Relaxed structures: Mn3Se4Te2

One point defect at a time was put into Mn3Se4Te2: Mn vacancy (site 2 of 3); Se vacancy (site 1 of 4); Te-on-Se antisite (site 1 of 4). The perfect cell has 36 atoms. Its lattice was held, and the atoms relaxed.

Mn3Se4Te2 (P3m1), spin-polarized, relaxed in rVV10:
{"group": "P3m1", "cell": {"a": 3.673, "c": 17.676}, "sites": [["Mn", "1a", 0, 0, 0.0076], ["Mn", "1a", 0, 0, 0.3498], ["Mn", "1a", 0, 0, 0.6969], ["Se", "1b", "1/3", "2/3", 0.2746], ["Se", "1b", "1/3", "2/3", 0.6191], ["Se", "1b", "1/3", "2/3", 0.9326], ["Se", "1c", "2/3", "1/3", 0.7747], ["Te", "1c", "2/3", "1/3", 0.1024], ["Te", "1c", "2/3", "1/3", 0.4448]]}

A neutral Mn vacancy (site 2 of 3) in Mn3Se4Te2 (P3m1), 36-atom cell, spin-polarized, relaxed in rVV10:
{"group": "P3m1", "cell": {"a": 7.346, "c": 17.676}, "sites": [["Mn", "1b", "1/3", "2/3", 0.6439], ["Mn", "1b", "1/3", "2/3", 0.9965], ["Mn", "3d", 0.332, 0.166, 0.9968], ["Mn", "3d", 0.3331, 0.1666, 0.3069], ["Mn", "3d", 0.3332, 0.1666, 0.6426], ["Se", "1a", 0, 0, 0.2292], ["Se", "1c", "2/3", "1/3", 0.0737], ["Se", "1c", "2/3", "1/3", 0.3849], ["Se", "1c", "2/3", "1/3", 0.7187], ["Se", "3d", 0.1646, 0.3293, 0.3808], ["Se", "3d", 0.1658, 0.3317, 0.7181], ["Se", "3d", 0.1667, 0.3334, 0.0719], ["Se", "3d", 0.5057, 0.0114, 0.2316], ["Te", "1a", 0, 0, 0.5436], ["Te", "1a", 0, 0, 0.9003], ["Te", "3d", 0.0012, 0.5006, 0.5484], ["Te", "3d", 0.5007, 0.0014, 0.9017]]}

A neutral Se vacancy (site 1 of 4) in Mn3Se4Te2 (P3m1), 36-atom cell, spin-polarized, relaxed in rVV10:
{"group": "P3m1", "cell": {"a": 7.346, "c": 17.676}, "sites": [["Mn", "1b", "1/3", "2/3", 0.3003], ["Mn", "1b", "1/3", "2/3", 0.6521], ["Mn", "1b", "1/3", "2/3", 0.9931], ["Mn", "3d", 0.3326, 0.1663, 0.992], ["Mn", "3d", 0.3338, 0.1669, 0.6489], ["Mn", "3d", 0.3601, 0.1801, 0.3077], ["Se", "1c", "2/3", "1/3", 0.0665], ["Se", "1c", "2/3", "1/3", 0.4], ["Se", "1c", "2/3", "1/3", 0.7243], ["Se", "3d", 0.1626, 0.3252, 0.3746], ["Se", "3d", 0.1655, 0.3311, 0.0677], ["Se", "3d", 0.1656, 0.3311, 0.7249], ["Se", "3d", 0.5025, 0.0049, 0.2244], ["Te", "1a", 0, 0, 0.5538], ["Te", "1a", 0, 0, 0.8971], ["Te", "3d", 0.0005, 0.5002, 0.8979], ["Te", "3d", 0.003, 0.5015, 0.5545]]}

A neutral Te-on-Se antisite (site 1 of 4) in Mn3Se4Te2 (P3m1), 36-atom cell, spin-polarized, relaxed in rVV10:
{"group": "P3m1", "cell": {"a": 7.346, "c": 17.676}, "sites": [["Mn", "1b", "1/3", "2/3", 0.306], ["Mn", "1b", "1/3", "2/3", 0.6506], ["Mn", "1b", "1/3", "2/3", 0.9892], ["Mn", "3d", 0.3333, 0.1667, 0.65], ["Mn", "3d", 0.334, 0.167, 0.9899], ["Mn", "3d", 0.343, 0.1715, 0.3076], ["Se", "1c", "2/3", "1/3", 0.0656], ["Se", "1c", "2/3", "1/3", 0.3889], ["Se", "1c", "2/3", "1/3", 0.725], ["Se", "3d", 0.1657, 0.3314, 0.3827], ["Se", "3d", 0.1665, 0.333, 0.7253], ["Se", "3d", 0.1671, 0.3342, 0.0646], ["Se", "3d", 0.5006, 0.0011, 0.2283], ["Te", "1a", 0, 0, 0.2175], ["Te", "1a", 0, 0, 0.5552], ["Te", "1a", 0, 0, 0.8956], ["Te", "3d", 0.0009, 0.5004, 0.5555], ["Te", "3d", 0.5003, 0.0007, 0.8951]]}
